Relaxed structures from a DFT study of vanadium on Mo's site beside an adatom of H in free-standing monolayer 2H-MoTe2

They can include metastable forms and reference structures, such as a clean host or a free molecule. Learned potentials proposed many of the starting structures, and made any amorphous part.

A slab (HMo35Te72V, charge -1, net moment 1 μB), relaxed in HSE06:
109
Lattice="21.0747 0 0 -10.5374 18.2512 0 0 0 20" pbc="T T F"
Te -1.755 5.119 7.537
Te 7.007 14.181 7.537
Te -8.702 17.213 7.535
Te -5.227 17.225 7.55
Te 5.198 17.213 7.504
Te -0.002 2.045 7.614
Te 3.516 2.013 7.586
Te 7.031 2.022 7.56
Te 10.535 2.024 7.559
Te 14.048 2.009 7.59
Te 17.561 2.05 7.583
Te 1.758 5.084 7.552
Te 5.265 5.065 7.568
Te 8.782 5.067 7.569
Te 12.297 5.065 7.565
Te 15.811 5.078 7.568
Te -3.512 8.124 7.56
Te 0.005 8.119 7.568
Te 3.515 8.116 7.564
Te 7.026 8.109 7.558
Te 10.537 8.11 7.561
Te 14.051 8.113 7.568
Te 5.262 11.144 7.554
Te 12.302 11.148 7.561
Te -5.259 11.15 7.556
Te -1.752 11.154 7.564
Te 1.754 11.152 7.554
Te 8.779 11.163 7.592
Te -7.008 14.183 7.581
Te -3.502 14.187 7.559
Te -0.002 14.186 7.554
Te 3.512 14.191 7.592
Te 10.556 14.189 7.555
Te -1.749 17.226 7.564
Te 1.728 17.225 7.552
Te 8.793 17.28 7.717
Mo 8.784 3.032 9.349
Mo 3.508 6.096 9.35
Mo 7.022 6.088 9.349
Mo 10.543 6.085 9.349
Mo -1.756 9.132 9.35
Mo 1.76 9.139 9.349
Mo 5.276 9.127 9.349
Mo -3.509 12.165 9.35
Mo 0.008 12.168 9.349
Mo -1.748 15.192 9.35
V 0.271 0 9.369
Mo 17.315 0.01 9.363
Mo 5.287 3.034 9.352
Mo 12.278 3.037 9.352
Mo 1.791 3.101 9.358
Mo 15.8 3.063 9.359
Mo -1.786 3.168 9.361
Mo -3.505 6.112 9.354
Mo 0.003 6.095 9.353
Mo 14.05 6.086 9.351
Mo -5.262 9.135 9.35
Mo 8.779 9.112 9.351
Mo 12.289 9.126 9.35
Mo -7.008 12.14 9.352
Mo 3.509 12.137 9.35
Mo 6.981 12.178 9.355
Mo 10.569 12.176 9.356
Mo 8.757 15.053 9.36
Mo -8.771 15.189 9.359
Mo -5.236 15.21 9.353
Mo 1.727 15.213 9.351
Mo 5.292 15.228 9.355
Mo -6.952 18.208 9.358
Mo -3.491 18.244 9.351
Mo -0.002 18.247 9.35
Mo 3.476 18.19 9.356
Te 8.789 17.287 10.824
Te 3.523 2.016 11.125
Te 7.034 2.022 11.14
Te 10.533 2.024 11.141
Te 14.04 2.011 11.121
Te 0.009 2.067 11.115
Te 17.554 2.064 11.139
Te 5.267 5.068 11.131
Te 8.781 5.068 11.129
Te 12.295 5.067 11.136
Te 15.808 5.086 11.14
Te -3.512 8.128 11.142
Te 0.005 8.123 11.134
Te 3.515 8.117 11.134
Te 7.025 8.108 11.14
Te 10.537 8.109 11.139
Te 14.051 8.114 11.132
Te -5.257 11.149 11.145
Te 5.257 11.139 11.148
Te 12.306 11.143 11.144
Te -1.751 11.155 11.135
Te 1.753 11.152 11.145
Te 8.778 11.156 11.116
Te -7.001 14.178 11.128
Te -3.499 14.185 11.142
Te -0.003 14.184 11.145
Te 3.507 14.187 11.112
Te -1.748 17.225 11.136
Te -1.755 5.128 11.175
Te 1.763 5.093 11.154
Te 6.996 14.17 11.175
Te 10.565 14.179 11.161
Te -8.683 17.206 11.191
Te -5.219 17.224 11.157
Te 1.721 17.223 11.153
Te 5.182 17.206 11.21
H 8.617 17.159 12.496

A slab (HMo35Te72V, charge -2, net moment 2 μB), relaxed in r2SCAN+rVV10:
109
Lattice="21.2375 0 0 -10.6187 18.3922 0 0 0 20" pbc="T T F"
Te -8.731 17.304 7.485
Te 3.53 2.024 7.599
Te 7.087 2.035 7.584
Te 10.626 2.038 7.604
Te 14.164 2.026 7.642
Te -0.008 2.122 7.561
Te 5.303 5.115 7.587
Te 8.851 5.111 7.605
Te 12.396 5.105 7.618
Te 15.934 5.101 7.63
Te -1.782 5.151 7.591
Te 1.768 5.154 7.569
Te -3.543 8.184 7.615
Te -0.002 8.192 7.605
Te 3.54 8.192 7.598
Te 7.081 8.185 7.604
Te 10.62 8.181 7.613
Te 14.159 8.177 7.624
Te -5.305 11.236 7.607
Te -1.766 11.241 7.606
Te 1.771 11.247 7.602
Te 5.308 11.251 7.607
Te 8.849 11.261 7.637
Te 12.383 11.25 7.624
Te -7.067 14.285 7.618
Te -3.521 14.286 7.595
Te 0.008 14.295 7.601
Te 3.547 14.308 7.639
Te 7.083 14.331 7.646
Te 10.59 14.33 7.641
Te -5.245 17.34 7.551
Te -1.751 17.354 7.593
Te 1.761 17.357 7.607
Te 5.278 17.354 7.616
Te 17.697 2.014 7.671
Te 8.901 17.454 7.858
V 0.369 0.096 9.268
Mo 1.771 3.139 9.357
Mo 5.32 3.065 9.366
Mo 8.849 3.057 9.387
Mo 12.378 3.06 9.41
Mo 15.92 3.073 9.433
Mo -1.789 3.164 9.407
Mo 3.534 6.149 9.382
Mo 7.071 6.135 9.387
Mo 10.62 6.134 9.401
Mo 14.159 6.133 9.413
Mo -3.533 6.156 9.414
Mo 0 6.153 9.392
Mo -5.305 9.208 9.41
Mo -1.77 9.208 9.403
Mo 1.77 9.212 9.395
Mo 5.309 9.206 9.396
Mo 8.848 9.195 9.406
Mo 12.384 9.201 9.411
Mo -7.061 12.243 9.41
Mo 3.532 12.247 9.409
Mo -3.534 12.256 9.401
Mo 0.004 12.261 9.4
Mo 7.05 12.263 9.419
Mo 10.629 12.278 9.427
Mo -8.838 15.309 9.397
Mo -5.27 15.328 9.384
Mo -1.759 15.311 9.392
Mo 1.749 15.322 9.41
Mo 5.3 15.336 9.445
Mo -6.988 18.317 9.35
Mo 3.502 18.348 9.425
Mo -3.518 18.374 9.377
Mo -0.005 18.383 9.397
Mo 8.823 15.257 9.491
Mo 6.892 18.371 9.498
Te 0.007 2.044 11.136
Te 3.524 2.018 11.113
Te 7.069 2.035 11.167
Te 10.604 2.038 11.19
Te 14.143 2.032 11.203
Te 17.71 2.077 11.22
Te 1.772 5.12 11.185
Te 5.298 5.097 11.168
Te 8.838 5.104 11.177
Te 12.385 5.107 11.198
Te 15.932 5.122 11.21
Te -1.758 5.152 11.219
Te -3.535 8.19 11.205
Te 0.006 8.184 11.188
Te 3.538 8.175 11.183
Te 7.072 8.168 11.188
Te 10.615 8.173 11.199
Te 14.159 8.179 11.2
Te -5.297 11.243 11.208
Te -1.766 11.243 11.196
Te 1.763 11.236 11.201
Te 5.295 11.226 11.207
Te 8.845 11.241 11.199
Te 12.398 11.241 11.208
Te -7.055 14.31 11.178
Te -3.528 14.3 11.189
Te -0.009 14.295 11.201
Te 3.515 14.288 11.204
Te 7.042 14.265 11.249
Te 10.656 14.314 11.235
Te -8.785 17.377 11.179
Te -5.271 17.359 11.189
Te -1.772 17.36 11.183
Te 1.727 17.356 11.213
Te 5.196 17.341 11.293
Te 8.769 17.367 11.267
H 7.763 16.721 12.515

A slab (HMo35Te72V, charge -2, net moment 2 μB), relaxed in r2SCAN+rVV10:
109
Lattice="21.2375 0 0 -10.6187 18.3922 0 0 0 20" pbc="T T F"
Te 7.013 14.264 7.506
Te 5.243 17.333 7.507
Te 3.548 2.048 7.594
Te 7.087 2.042 7.582
Te 10.625 2.042 7.576
Te 14.174 2.02 7.604
Te 17.733 2.046 7.604
Te 0.023 2.106 7.578
Te 1.779 5.141 7.574
Te 5.312 5.116 7.582
Te 8.857 5.113 7.584
Te 12.4 5.106 7.582
Te 15.941 5.108 7.581
Te -1.762 5.156 7.56
Te -3.536 8.185 7.577
Te 0.002 8.19 7.578
Te 3.537 8.185 7.575
Te 7.081 8.181 7.577
Te 10.622 8.186 7.583
Te 14.163 8.177 7.584
Te -5.299 11.238 7.578
Te -1.767 11.241 7.576
Te 1.757 11.239 7.567
Te 5.286 11.223 7.566
Te 8.837 11.265 7.605
Te 12.394 11.252 7.582
Te -7.034 14.287 7.561
Te -3.525 14.299 7.578
Te -0.007 14.295 7.567
Te 3.523 14.295 7.602
Te 10.639 14.334 7.607
Te -8.781 17.357 7.577
Te -5.277 17.362 7.575
Te -1.762 17.362 7.576
Te 1.744 17.358 7.566
Te 8.883 17.389 7.733
V 0.256 0.143 9.386
Mo 1.807 3.134 9.378
Mo 5.326 3.075 9.373
Mo 8.86 3.063 9.371
Mo 12.388 3.06 9.372
Mo 15.948 3.077 9.375
Mo -1.746 3.174 9.377
Mo 7.083 6.141 9.371
Mo 10.631 6.137 9.372
Mo 14.169 6.131 9.373
Mo -3.53 6.154 9.374
Mo 0.001 6.161 9.374
Mo 3.544 6.159 9.372
Mo -5.3 9.201 9.373
Mo -1.767 9.208 9.372
Mo 1.767 9.213 9.371
Mo 5.305 9.197 9.371
Mo 8.843 9.198 9.373
Mo 12.394 9.205 9.373
Mo 3.522 12.228 9.37
Mo -7.055 12.258 9.375
Mo -3.528 12.258 9.373
Mo 0.001 12.262 9.371
Mo 7.006 12.276 9.373
Mo 10.639 12.272 9.377
Mo 8.711 15.125 9.37
Mo -8.741 15.295 9.379
Mo -5.282 15.312 9.375
Mo -1.756 15.316 9.372
Mo 1.732 15.328 9.37
Mo 5.32 15.333 9.368
Mo 3.516 18.321 9.372
Mo -7.001 18.39 9.379
Mo -3.512 18.382 9.372
Mo 0 18.388 9.371
Mo 6.837 18.375 9.37
Te 8.887 17.392 10.806
Te 14.17 2.019 11.142
Te 17.729 2.05 11.145
Te 8.833 11.261 11.143
Te 3.523 14.295 11.136
Te 10.639 14.33 11.144
Te 7.089 2.043 11.162
Te 10.625 2.041 11.165
Te 0.028 2.123 11.186
Te 3.553 2.052 11.16
Te 1.782 5.148 11.175
Te 5.313 5.118 11.162
Te 8.856 5.113 11.158
Te 12.399 5.106 11.162
Te 15.94 5.112 11.166
Te -1.763 5.161 11.19
Te -3.536 8.187 11.169
Te 0.003 8.193 11.167
Te 3.537 8.186 11.167
Te 7.08 8.18 11.166
Te 10.621 8.185 11.162
Te 14.163 8.177 11.162
Te -5.297 11.237 11.169
Te -1.765 11.242 11.168
Te 1.758 11.24 11.174
Te 5.283 11.222 11.175
Te 12.396 11.248 11.168
Te -7.03 14.284 11.192
Te -3.521 14.298 11.168
Te -0.005 14.295 11.174
Te 7.007 14.262 11.232
Te 5.237 17.329 11.231
Te -8.764 17.355 11.189
Te -5.269 17.362 11.176
Te -1.76 17.362 11.167
Te 1.742 17.356 11.175
H 8.688 17.277 12.494

A slab (HMo35Te72V, charge -2, net moment 2 μB), relaxed in r2SCAN+rVV10:
109
Lattice="21.2375 0 0 -10.6187 18.3922 0 0 0 20" pbc="T T F"
Te -1.769 5.196 8.118
Te 3.534 2.035 8.176
Te 7.084 2.043 8.175
Te 10.632 2.044 8.199
Te 14.184 2.024 8.239
Te 1.759 5.118 8.177
Te 5.305 5.11 8.182
Te 8.857 5.112 8.184
Te 12.409 5.098 8.211
Te 15.957 5.084 8.236
Te -3.544 8.19 8.188
Te 0.004 8.195 8.178
Te 3.545 8.183 8.169
Te 7.085 8.181 8.185
Te 10.623 8.177 8.196
Te 14.163 8.168 8.192
Te -5.307 11.238 8.176
Te -1.772 11.245 8.164
Te 1.764 11.24 8.166
Te 5.315 11.247 8.199
Te 12.387 11.247 8.197
Te 8.846 11.261 8.212
Te -7.064 14.288 8.176
Te -3.537 14.299 8.17
Te -0.009 14.298 8.177
Te 3.521 14.286 8.204
Te 7.069 14.324 8.232
Te 10.607 14.337 8.237
Te -8.8 17.335 8.164
Te -5.291 17.36 8.168
Te -1.772 17.363 8.163
Te 1.745 17.36 8.201
Te -0.028 2.022 8.284
Te 5.257 17.335 8.27
Te 17.752 1.984 8.369
Te 8.825 17.43 8.375
Mo 1.817 3.104 9.978
Mo 5.312 3.057 9.964
Mo 8.849 3.068 9.974
Mo 12.398 3.053 10.007
Mo -1.74 3.32 10.014
Mo 7.082 6.133 9.972
Mo 10.623 6.129 9.985
Mo 14.172 6.142 9.998
Mo -3.495 6.17 9.996
Mo -0.016 6.162 9.973
Mo 3.53 6.152 9.965
Mo -5.311 9.21 9.98
Mo -1.769 9.224 9.969
Mo 1.779 9.212 9.964
Mo 5.308 9.193 9.976
Mo 8.848 9.2 9.986
Mo 12.397 9.197 9.984
Mo 3.512 12.237 9.982
Mo -7.057 12.255 9.979
Mo -3.532 12.259 9.967
Mo -0.008 12.254 9.966
Mo 7.065 12.269 10.009
Mo 10.629 12.263 9.999
Mo -8.785 15.297 9.994
Mo -5.293 15.314 9.968
Mo -1.775 15.324 9.965
Mo 1.737 15.306 9.988
Mo 5.252 15.27 10.037
V -10.419 18.307 10.01
Mo -7.024 18.381 9.971
Mo -3.523 18.38 9.962
Mo -0.033 18.378 9.98
Mo 3.462 18.362 10.035
Mo 15.916 3.069 10.052
Mo 8.825 15.283 10.053
Mo 6.907 18.291 10.196
Te 0.009 2.043 11.724
Te 5.3 5.106 11.75
Te 3.548 2.038 11.763
Te 7.075 2.038 11.756
Te 10.603 2.038 11.773
Te 14.146 2.033 11.824
Te 17.792 2.145 11.79
Te 1.769 5.127 11.765
Te 8.845 5.108 11.768
Te 12.395 5.112 11.781
Te 15.953 5.142 11.796
Te -3.534 8.213 11.774
Te 0.009 8.204 11.757
Te 3.536 8.176 11.765
Te 7.077 8.17 11.769
Te 10.622 8.176 11.773
Te 14.165 8.186 11.782
Te -5.296 11.245 11.773
Te -1.772 11.248 11.769
Te 1.748 11.226 11.772
Te 5.294 11.224 11.778
Te 8.852 11.241 11.784
Te 12.404 11.24 11.777
Te 3.47 14.237 11.799
Te -7.039 14.286 11.785
Te -3.535 14.299 11.762
Te -0.032 14.286 11.769
Te 7.057 14.287 11.837
Te 10.655 14.304 11.797
Te -8.75 17.338 11.817
Te 1.676 17.342 11.799
Te -5.282 17.361 11.763
Te -1.792 17.358 11.772
Te 9.004 17.386 11.781
Te -1.742 5.237 11.868
Te 5.053 17.224 11.882
H 6.886 18.208 11.881

A slab (HMo35Te72V, charge -2), relaxed in r2SCAN+rVV10:
109
Lattice="21.2375 0 0 -10.6187 18.3922 0 0 0 20" pbc="T T F"
Te 3.53 2.047 7.608
Te 7.069 2.04 7.612
Te 10.617 2.042 7.606
Te 14.165 2.04 7.612
Te 17.705 2.047 7.608
Te -1.765 5.114 7.605
Te 1.762 5.114 7.605
Te 5.297 5.114 7.608
Te 8.842 5.112 7.6
Te 12.393 5.112 7.6
Te 15.937 5.114 7.608
Te -3.534 8.183 7.608
Te -0.001 8.181 7.616
Te 3.531 8.183 7.608
Te 7.065 8.179 7.597
Te 10.617 8.186 7.594
Te 14.17 8.179 7.596
Te -1.769 11.246 7.616
Te 1.766 11.246 7.616
Te 8.825 11.242 7.576
Te 12.41 11.243 7.576
Te -5.307 11.253 7.612
Te 5.304 11.253 7.613
Te -7.099 14.319 7.636
Te -3.552 14.308 7.628
Te -0.001 14.306 7.618
Te 3.55 14.308 7.627
Te 7.096 14.319 7.637
Te 10.617 14.322 7.625
Te -5.317 17.365 7.607
Te -1.773 17.367 7.612
Te 1.77 17.367 7.613
Te 5.314 17.365 7.607
Te -0.001 2.012 7.657
Te -8.881 17.372 7.684
Te 8.879 17.372 7.684
Mo 10.617 12.235 9.317
V -0.002 0.013 9.438
Mo 3.576 0.022 9.406
Mo 10.617 0 9.402
Mo 17.659 0.021 9.406
Mo -1.788 3.096 9.409
Mo 1.786 3.096 9.409
Mo 5.301 3.073 9.4
Mo 8.847 3.069 9.395
Mo 12.388 3.069 9.395
Mo 15.934 3.073 9.4
Mo -3.531 6.144 9.401
Mo -0.002 6.137 9.405
Mo 3.528 6.144 9.401
Mo 7.073 6.139 9.393
Mo 10.617 6.135 9.385
Mo 14.162 6.139 9.393
Mo -5.304 9.201 9.398
Mo -1.77 9.205 9.407
Mo 1.767 9.204 9.407
Mo 5.301 9.201 9.399
Mo 8.835 9.204 9.379
Mo 12.4 9.204 9.379
Mo -7.074 12.259 9.406
Mo -3.534 12.257 9.412
Mo -0.002 12.263 9.413
Mo 3.532 12.258 9.413
Mo 7.072 12.259 9.407
Mo -5.315 15.339 9.42
Mo -1.769 15.328 9.41
Mo 1.766 15.328 9.41
Mo 5.311 15.339 9.421
Mo -3.541 18.383 9.404
Mo 3.539 18.384 9.404
Mo 8.876 15.301 9.466
Mo 12.36 15.3 9.466
Te -0.001 2.036 11.18
Te 7.075 2.048 11.186
Te 14.16 2.048 11.186
Te 3.537 2.054 11.204
Te 10.617 2.051 11.188
Te 17.698 2.054 11.204
Te -1.77 5.12 11.205
Te 1.767 5.12 11.205
Te 5.305 5.118 11.188
Te 8.848 5.118 11.182
Te 12.386 5.118 11.182
Te 15.93 5.118 11.188
Te -3.542 8.181 11.196
Te -0.001 8.179 11.198
Te 3.539 8.181 11.197
Te 7.082 8.186 11.185
Te 10.617 8.191 11.165
Te 14.153 8.186 11.185
Te -5.315 11.239 11.2
Te -1.769 11.24 11.208
Te 1.766 11.24 11.208
Te 5.312 11.239 11.2
Te 8.876 11.26 11.171
Te 12.359 11.26 11.17
Te -7.074 14.296 11.22
Te -3.542 14.307 11.203
Te -0.001 14.307 11.204
Te 3.539 14.307 11.203
Te 7.071 14.295 11.22
Te -8.865 17.402 11.196
Te -5.312 17.379 11.214
Te -1.771 17.374 11.199
Te 1.768 17.374 11.198
Te 5.309 17.379 11.214
Te 8.863 17.402 11.196
Te 10.618 14.4 11.377
H 10.618 15.941 12.424

A slab (HMo35Te72V, charge -2, net moment 4 μB), relaxed in r2SCAN+rVV10:
109
Lattice="21.2375 0 0 -10.6187 18.3922 0 0 0 20" pbc="T T F"
Te -8.698 17.269 7.428
Te -1.784 5.216 7.513
Te -5.234 17.335 7.542
Te 3.53 2.017 7.581
Te 7.092 2.032 7.578
Te 10.631 2.034 7.601
Te 14.176 2.013 7.641
Te -0.021 2.139 7.556
Te 5.301 5.11 7.583
Te 8.854 5.105 7.6
Te 12.403 5.094 7.622
Te 15.944 5.093 7.623
Te 1.765 5.163 7.554
Te -3.549 8.196 7.611
Te 0.002 8.208 7.595
Te 3.542 8.193 7.589
Te 7.082 8.177 7.604
Te 10.62 8.172 7.612
Te 14.158 8.172 7.618
Te -5.306 11.237 7.602
Te -1.766 11.247 7.599
Te 5.305 11.242 7.609
Te 12.382 11.241 7.624
Te 1.77 11.25 7.6
Te 8.846 11.253 7.645
Te -7.066 14.274 7.618
Te -3.519 14.285 7.591
Te 0.009 14.296 7.601
Te 3.543 14.295 7.649
Te 10.58 14.322 7.646
Te 5.256 17.322 7.596
Te -1.746 17.351 7.589
Te 1.765 17.354 7.622
Te 17.736 1.974 7.724
Te 7.075 14.322 7.668
Te 8.912 17.459 7.936
V 0.476 0.077 9.228
Mo 1.778 3.145 9.335
Mo -6.99 18.309 9.333
Mo 12.386 3.043 9.41
Mo 5.317 3.053 9.355
Mo 8.853 3.053 9.384
Mo 15.914 3.075 9.43
Mo -1.767 3.314 9.379
Mo 7.072 6.125 9.383
Mo 10.621 6.125 9.4
Mo 14.174 6.131 9.409
Mo -3.519 6.156 9.401
Mo -0.017 6.164 9.375
Mo 3.528 6.153 9.373
Mo -5.312 9.212 9.406
Mo -1.768 9.218 9.395
Mo 1.776 9.215 9.39
Mo 5.307 9.196 9.396
Mo 8.849 9.184 9.408
Mo 12.386 9.19 9.41
Mo -7.06 12.234 9.409
Mo 3.529 12.234 9.415
Mo 7.04 12.247 9.427
Mo -3.534 12.255 9.397
Mo 0 12.261 9.4
Mo 10.635 12.27 9.431
Mo -5.267 15.326 9.378
Mo -1.759 15.31 9.392
Mo 1.747 15.312 9.418
Mo 12.395 15.304 9.391
Mo 3.519 18.343 9.437
Mo -3.513 18.371 9.371
Mo -0.009 18.384 9.399
Mo 8.824 15.224 9.517
Mo 5.282 15.329 9.464
Mo 6.827 18.269 9.523
Te -0.028 2.022 11.068
Te 3.513 2.01 11.098
Te 7.067 2.032 11.161
Te 10.605 2.036 11.193
Te 14.157 2.03 11.211
Te 17.758 2.059 11.166
Te 1.761 5.118 11.167
Te 5.29 5.088 11.156
Te 8.838 5.097 11.176
Te 12.394 5.1 11.19
Te 15.948 5.12 11.205
Te -3.537 8.195 11.191
Te 0.008 8.19 11.176
Te 3.534 8.168 11.182
Te 7.071 8.156 11.187
Te 10.617 8.162 11.199
Te 14.162 8.173 11.199
Te -5.296 11.242 11.208
Te -1.769 11.243 11.196
Te 1.756 11.23 11.202
Te 5.289 11.207 11.215
Te 8.846 11.229 11.2
Te 12.402 11.228 11.209
Te -7.055 14.306 11.169
Te -3.531 14.299 11.186
Te -0.017 14.291 11.205
Te 3.501 14.268 11.217
Te 10.669 14.298 11.247
Te -8.775 17.366 11.186
Te -5.272 17.36 11.178
Te -1.775 17.358 11.184
Te 1.721 17.355 11.213
Te -1.754 5.204 11.257
Te 7.027 14.238 11.263
Te 8.747 17.326 11.302
Te 5.159 17.31 11.352
H 7.779 16.689 12.572

A slab (HMo35Te72V, charge -2, net moment 4 μB), relaxed in r2SCAN+rVV10:
109
Lattice="21.2375 0 0 -10.6187 18.3922 0 0 0 20" pbc="T T F"
Te -1.761 5.204 7.516
Te 6.994 14.252 7.513
Te -8.741 17.343 7.543
Te 5.223 17.31 7.491
Te 3.549 2.048 7.604
Te 7.092 2.045 7.596
Te 10.627 2.044 7.593
Te 14.179 2.021 7.607
Te 1.768 5.136 7.59
Te 5.308 5.113 7.606
Te 8.858 5.114 7.597
Te 12.407 5.105 7.603
Te 15.953 5.107 7.6
Te -3.538 8.193 7.597
Te 0.007 8.197 7.599
Te 3.535 8.18 7.586
Te 7.082 8.178 7.591
Te 10.624 8.186 7.6
Te 14.165 8.179 7.594
Te -5.296 11.243 7.596
Te -1.765 11.245 7.587
Te 1.756 11.238 7.581
Te 5.283 11.214 7.584
Te 8.84 11.268 7.619
Te 12.397 11.251 7.592
Te -7.025 14.285 7.575
Te -3.517 14.3 7.591
Te -0.005 14.297 7.585
Te 3.514 14.284 7.611
Te 10.646 14.351 7.642
Te -5.269 17.365 7.605
Te -1.757 17.364 7.589
Te 1.751 17.363 7.593
Te 17.761 2.02 7.661
Te -0.003 2.071 7.657
Te 8.886 17.371 7.753
V 0.346 0.011 9.404
Mo 3.603 0.005 9.397
Mo 7.122 -0.001 9.39
Mo 10.616 0 9.388
Mo 1.823 3.134 9.395
Mo 5.327 3.063 9.391
Mo 8.862 3.069 9.388
Mo 12.397 3.05 9.388
Mo 15.928 3.074 9.39
Mo -1.756 3.315 9.394
Mo 7.088 6.141 9.387
Mo 10.631 6.136 9.387
Mo 14.179 6.139 9.388
Mo -3.508 6.154 9.389
Mo -0.016 6.16 9.39
Mo 3.531 6.162 9.388
Mo -5.307 9.205 9.388
Mo -1.766 9.218 9.388
Mo 1.777 9.216 9.387
Mo 5.303 9.185 9.386
Mo 8.842 9.2 9.387
Mo 12.4 9.206 9.388
Mo 3.517 12.225 9.385
Mo -7.058 12.258 9.39
Mo -3.52 12.262 9.389
Mo 0 12.261 9.387
Mo 7.004 12.271 9.386
Mo 10.648 12.268 9.39
Mo 8.678 15.112 9.382
Mo -8.706 15.331 9.395
Mo -5.273 15.3 9.392
Mo -1.754 15.32 9.388
Mo 1.739 15.322 9.386
Mo 5.3 15.323 9.383
Mo 3.539 18.336 9.388
Mo 6.798 18.288 9.382
Te 8.894 17.373 10.821
Te 17.754 2.024 11.117
Te 0.003 2.09 11.142
Te 10.643 14.345 11.136
Te 7.095 2.046 11.182
Te 10.627 2.044 11.182
Te 14.175 2.021 11.171
Te 3.554 2.052 11.184
Te 1.771 5.144 11.191
Te 5.309 5.116 11.17
Te 8.859 5.115 11.177
Te 12.406 5.106 11.172
Te 15.951 5.11 11.178
Te -3.538 8.195 11.18
Te 0.007 8.2 11.178
Te 3.536 8.182 11.188
Te 7.082 8.179 11.182
Te 10.623 8.186 11.174
Te 14.165 8.179 11.182
Te -5.295 11.241 11.182
Te -1.764 11.245 11.188
Te 1.757 11.239 11.191
Te 5.281 11.213 11.187
Te 12.398 11.248 11.187
Te 8.837 11.265 11.157
Te -7.021 14.28 11.21
Te -3.514 14.298 11.188
Te -0.003 14.296 11.189
Te 3.515 14.283 11.159
Te -5.261 17.364 11.18
Te -1.755 17.364 11.188
Te 1.75 17.361 11.182
Te -1.762 5.211 11.267
Te 6.99 14.251 11.252
Te -8.725 17.338 11.258
Te 5.224 17.306 11.277
H 8.685 17.258 12.509

A slab (HMo35Te72V, charge -2), relaxed in HSE06:
109
Lattice="21.0747 0 0 -10.5374 18.2512 0 0 0 20" pbc="T T F"
Te 3.507 2.026 7.611
Te 7.017 2.019 7.616
Te 10.537 2.023 7.608
Te 14.057 2.019 7.616
Te 17.569 2.026 7.611
Te -1.75 5.066 7.606
Te 1.75 5.066 7.606
Te 5.258 5.069 7.609
Te 8.775 5.068 7.601
Te 12.299 5.068 7.601
Te 15.817 5.069 7.608
Te -3.504 8.114 7.607
Te 0 8.11 7.616
Te 3.504 8.114 7.607
Te 7.009 8.108 7.593
Te 10.537 8.118 7.591
Te 14.066 8.108 7.593
Te 8.747 11.147 7.567
Te 12.327 11.148 7.568
Te -5.261 11.16 7.609
Te -1.754 11.156 7.616
Te 1.754 11.156 7.616
Te 5.261 11.16 7.609
Te -7.047 14.208 7.642
Te -3.525 14.196 7.63
Te 0 14.193 7.619
Te 3.525 14.196 7.63
Te 7.047 14.208 7.643
Te 10.537 14.205 7.624
Te -5.275 17.229 7.609
Te -1.758 17.231 7.616
Te 1.758 17.23 7.616
Te 5.275 17.229 7.609
Te 0 1.987 7.663
Te -8.815 17.233 7.694
Te 8.816 17.233 7.694
Mo 10.536 12.123 9.291
V 0 0.01 9.434
Mo 3.553 0.018 9.404
Mo 17.522 0.018 9.404
Mo 5.263 3.046 9.396
Mo 8.782 3.041 9.39
Mo 12.293 3.041 9.389
Mo 15.812 3.046 9.395
Mo 1.776 3.065 9.404
Mo 19.299 3.065 9.404
Mo -3.502 6.091 9.394
Mo 0 6.082 9.399
Mo 3.502 6.091 9.394
Mo 7.02 6.087 9.386
Mo 10.537 6.084 9.376
Mo 14.055 6.087 9.385
Mo -5.261 9.125 9.389
Mo -1.754 9.128 9.399
Mo 1.755 9.128 9.399
Mo 5.261 9.125 9.389
Mo 8.765 9.127 9.366
Mo 12.31 9.126 9.366
Mo -7.01 12.16 9.397
Mo -3.507 12.158 9.405
Mo 0 12.165 9.405
Mo 3.507 12.159 9.405
Mo 7.011 12.159 9.397
Mo -5.273 15.22 9.416
Mo -1.752 15.207 9.405
Mo 1.753 15.206 9.404
Mo 5.273 15.22 9.415
Mo -3.513 18.238 9.401
Mo 0 18.249 9.398
Mo 3.513 18.238 9.4
Mo 8.815 15.175 9.467
Mo 12.261 15.174 9.467
Te 10.538 8.127 11.145
Te 8.812 11.17 11.147
Te 12.263 11.17 11.146
Te 0 2.013 11.166
Te 3.514 2.035 11.193
Te 7.023 2.029 11.174
Te 10.538 2.032 11.177
Te 14.052 2.029 11.174
Te 17.561 2.035 11.192
Te -1.755 5.075 11.191
Te 1.755 5.075 11.192
Te 5.267 5.076 11.175
Te 8.783 5.077 11.167
Te 12.292 5.077 11.167
Te 15.808 5.076 11.174
Te -3.513 8.113 11.18
Te 0 8.109 11.182
Te 3.513 8.113 11.181
Te 7.03 8.12 11.168
Te 14.045 8.12 11.168
Te -5.271 11.145 11.185
Te -1.754 11.149 11.192
Te 1.754 11.149 11.192
Te 5.271 11.145 11.185
Te -7.017 14.177 11.206
Te -3.514 14.192 11.188
Te 0 14.193 11.191
Te 3.514 14.192 11.188
Te 7.017 14.177 11.205
Te -5.269 17.242 11.205
Te -1.755 17.237 11.186
Te 1.756 17.237 11.186
Te 5.269 17.242 11.205
Te -8.795 17.268 11.179
Te 8.795 17.268 11.179
Te 10.538 14.287 11.385
H 10.539 15.791 12.433
